Relaxed structures: I4/m Ga2Te5(100) on P-421m BaTe3(100)

2 cells of Ga2Te5(100) on 3 of BaTe3(100), with [010] along [010]; the film is strained by −0.6% and −3.2% in the plane and +1.2% along its normal. The learned potential PET-MAD placed the film on the substrate, for up to three pairs of terminations. DFT then relaxed up to 6 Å on each side of the interface, with the rest of the substrate held and the rest of the film rigid, and the same atoms of each slab alone.

The interface (18 Ba, 24 Ga and 114 Te atoms), relaxed in r2SCAN+rVV10:
156
Lattice="0 7.9709 0 -13.2792 0 0 0 0 61.44" pbc="T T F"
Te -11.101 1.982 6.899
Te -6.675 1.982 6.899
Te -2.248 1.982 6.899
Te -9.348 0.34 8.337
Te -4.922 0.34 8.337
Te -0.496 0.34 8.337
Ba -13.275 3.974 8.899
Ba -8.849 3.974 8.899
Ba -4.423 3.974 8.899
Te -11.026 6.573 9.96
Te -6.599 6.573 9.96
Te -2.173 6.573 9.96
Te -11.057 2.357 11.025
Te -6.63 2.357 11.025
Te -2.204 2.357 11.025
Ba -8.853 0 12.574
Ba -4.426 0 12.574
Ba 0 0 12.574
Te -12.742 3.985 12.574
Te -8.316 3.985 12.574
Te -3.889 3.985 12.574
Te -11.082 5.586 14.175
Te -6.655 5.586 14.175
Te -2.229 5.586 14.175
Te -11.05 1.601 14.959
Te -6.624 1.601 14.959
Te -2.197 1.601 14.959
Te -9.39 0 16.56
Te -4.964 0 16.56
Te -0.537 0 16.56
Ba -8.853 3.985 16.56
Ba -4.426 3.985 16.56
Ba 0 3.985 16.56
Te -11.05 6.37 18.161
Te -6.624 6.37 18.161
Te -2.197 6.37 18.161
Te -11.082 2.385 18.945
Te -6.655 2.385 18.945
Te -2.229 2.385 18.945
Ba -8.853 0 20.545
Ba -4.426 0 20.545
Ba 0 0 20.545
Te -12.742 3.985 20.545
Te -8.316 3.985 20.545
Te -3.889 3.985 20.545
Te -11.082 5.586 22.146
Te -6.655 5.586 22.146
Te -2.229 5.586 22.146
Te -11.05 1.601 22.93
Te -6.624 1.601 22.93
Te -2.197 1.601 22.93
Te -9.39 0 24.531
Te -4.964 0 24.531
Te -0.537 0 24.531
Ba -8.853 3.985 24.531
Ba -4.426 3.985 24.531
Ba 0 3.985 24.531
Te -10.986 6.353 26.206
Te -2.256 6.435 26.156
Te -6.642 6.455 26.203
Te -6.657 2.508 26.777
Te -11.298 2.458 26.979
Te -2.022 2.608 27.078
Ba -8.796 0.4 28.358
Ba -4.474 0.407 28.376
Ba -0.021 7.912 28.357
Te -13.186 3.853 28.55
Te -8.498 4.318 28.61
Te -4.651 4.131 28.748
Te -10.538 5.785 30.079
Te -2.734 5.76 30.107
Te -6.693 3.771 30.641
Te -6.61 7.318 31.18
Te -10.141 2.019 31.291
Te -3.059 1.995 31.329
Te -13.264 6.942 31.707
Ga -8.271 0.724 32.649
Ga -4.948 0.706 32.665
Te -10.044 4.746 32.84
Ga -11.639 0.598 32.901
Te -3.177 4.708 32.888
Ga -1.591 0.575 32.952
Te -6.609 2.154 34.139
Te -13.246 2.16 34.279
Te -3.419 7.247 34.33
Te -9.818 7.267 34.296
Te -13.252 6.013 35.404
Te -6.613 6.008 35.387
Te -3.302 3.148 35.522
Te -9.915 3.169 35.501
Te -13.251 0.667 36.901
Te -6.611 0.667 36.901
Ga -11.587 4.651 36.898
Ga -8.273 4.652 36.904
Ga -4.947 4.651 36.898
Ga -1.634 4.652 36.904
Te -9.932 6.138 38.306
Te -3.292 6.138 38.306
Te -13.249 3.281 38.412
Te -6.609 3.281 38.412
Te -9.931 2.037 39.448
Te -3.292 2.037 39.448
Te -13.249 7.15 39.552
Te -6.609 7.15 39.552
Ga -11.593 0.666 40.962
Ga -8.267 0.665 40.956
Ga -4.953 0.666 40.962
Ga -1.628 0.665 40.956
Te -9.931 4.652 40.959
Te -3.291 4.652 40.959
Te -13.252 2.153 42.364
Te -6.612 2.153 42.364
Te -9.929 7.267 42.47
Te -3.289 7.267 42.47
Te -13.251 6.022 43.506
Te -6.611 6.022 43.506
Te -9.929 3.165 43.61
Te -3.289 3.165 43.61
Te -13.251 0.667 45.017
Te -6.611 0.667 45.017
Ga -11.587 4.651 45.014
Ga -8.273 4.652 45.02
Ga -4.947 4.651 45.014
Ga -1.634 4.652 45.02
Te -9.932 6.138 46.423
Te -3.292 6.138 46.423
Te -13.249 3.281 46.529
Te -6.609 3.281 46.529
Te -9.931 2.037 47.565
Te -3.292 2.037 47.565
Te -13.249 7.15 47.668
Te -6.609 7.15 47.668
Ga -11.593 0.666 49.078
Ga -8.267 0.665 49.073
Ga -4.953 0.666 49.078
Ga -1.628 0.665 49.073
Te -9.931 4.652 49.076
Te -3.291 4.652 49.076
Te -13.253 2.23 50.462
Te -6.613 2.23 50.462
Te -9.929 7.304 50.586
Te -3.289 7.304 50.586
Te -13.25 6.048 51.504
Te -6.611 6.048 51.504
Te -9.931 3.282 51.734
Te -3.292 3.282 51.734
Te -13.25 0.828 52.857
Te -6.611 0.828 52.857
Ga -11.549 4.852 53.161
Ga -8.313 4.853 53.162
Ga -4.91 4.852 53.161
Ga -1.673 4.853 53.162
Te -13.252 3.346 54.503
Te -6.612 3.346 54.503
Te -9.933 6.272 54.559
Te -3.293 6.272 54.559

The strained slab of I4/m Ga2Te5(100) alone (24 Ga and 60 Te atoms), relaxed in r2SCAN+rVV10:
84
Lattice="0 7.9709 0 -13.2792 0 0 0 0 38.4" pbc="T T F"
Te -13.245 6.989 7.631
Te -6.605 6.988 7.631
Te -9.925 1.957 7.673
Te -3.285 1.957 7.673
Ga -11.63 0.45 9.025
Ga -8.219 0.45 9.025
Ga -4.991 0.45 9.025
Ga -1.58 0.45 9.025
Te -9.924 4.461 9.333
Te -3.285 4.461 9.333
Te -13.244 2.02 10.448
Te -6.605 2.02 10.448
Te -9.925 7.223 10.676
Te -3.285 7.223 10.676
Te -13.245 5.952 11.591
Te -6.606 5.952 11.592
Te -9.923 3.066 11.725
Te -3.283 3.066 11.725
Te -13.245 0.641 13.114
Te -6.605 0.641 13.114
Ga -11.581 4.624 13.111
Ga -8.267 4.625 13.117
Ga -4.941 4.624 13.111
Ga -1.628 4.625 13.117
Te -9.926 6.112 14.52
Te -3.286 6.112 14.52
Te -13.243 3.255 14.626
Te -6.603 3.255 14.626
Te -9.925 2.01 15.662
Te -3.286 2.01 15.662
Te -13.243 7.124 15.765
Te -6.603 7.124 15.765
Ga -11.587 0.64 17.175
Ga -8.261 0.639 17.169
Ga -4.947 0.64 17.175
Ga -1.622 0.639 17.169
Te -9.925 4.626 17.172
Te -3.285 4.626 17.172
Te -13.246 2.127 18.578
Te -6.606 2.127 18.578
Te -9.923 7.24 18.684
Te -3.283 7.24 18.684
Te -13.245 5.996 19.72
Te -6.606 5.996 19.72
Te -9.923 3.138 19.823
Te -3.283 3.138 19.823
Te -13.245 0.641 21.231
Te -6.605 0.641 21.231
Ga -11.581 4.624 21.228
Ga -8.267 4.625 21.233
Ga -4.941 4.624 21.228
Ga -1.628 4.625 21.233
Te -9.926 6.112 22.636
Te -3.286 6.112 22.636
Te -13.243 3.255 22.742
Te -6.603 3.255 22.742
Te -9.925 2.01 23.778
Te -3.286 2.01 23.778
Te -13.243 7.124 23.882
Te -6.603 7.124 23.882
Ga -11.587 0.64 25.292
Ga -8.261 0.639 25.286
Ga -4.947 0.64 25.292
Ga -1.622 0.639 25.286
Te -9.925 4.626 25.289
Te -3.285 4.626 25.289
Te -13.247 2.204 26.675
Te -6.608 2.204 26.675
Te -9.923 7.278 26.8
Te -3.283 7.278 26.8
Te -13.244 6.022 27.718
Te -6.605 6.022 27.718
Te -9.925 3.256 27.948
Te -3.286 3.256 27.948
Te -13.245 0.802 29.071
Te -6.605 0.802 29.071
Ga -11.543 4.825 29.375
Ga -8.307 4.826 29.375
Ga -4.904 4.825 29.375
Ga -1.667 4.826 29.375
Te -13.246 3.319 30.717
Te -6.606 3.319 30.717
Te -9.927 6.246 30.772
Te -3.287 6.246 30.772
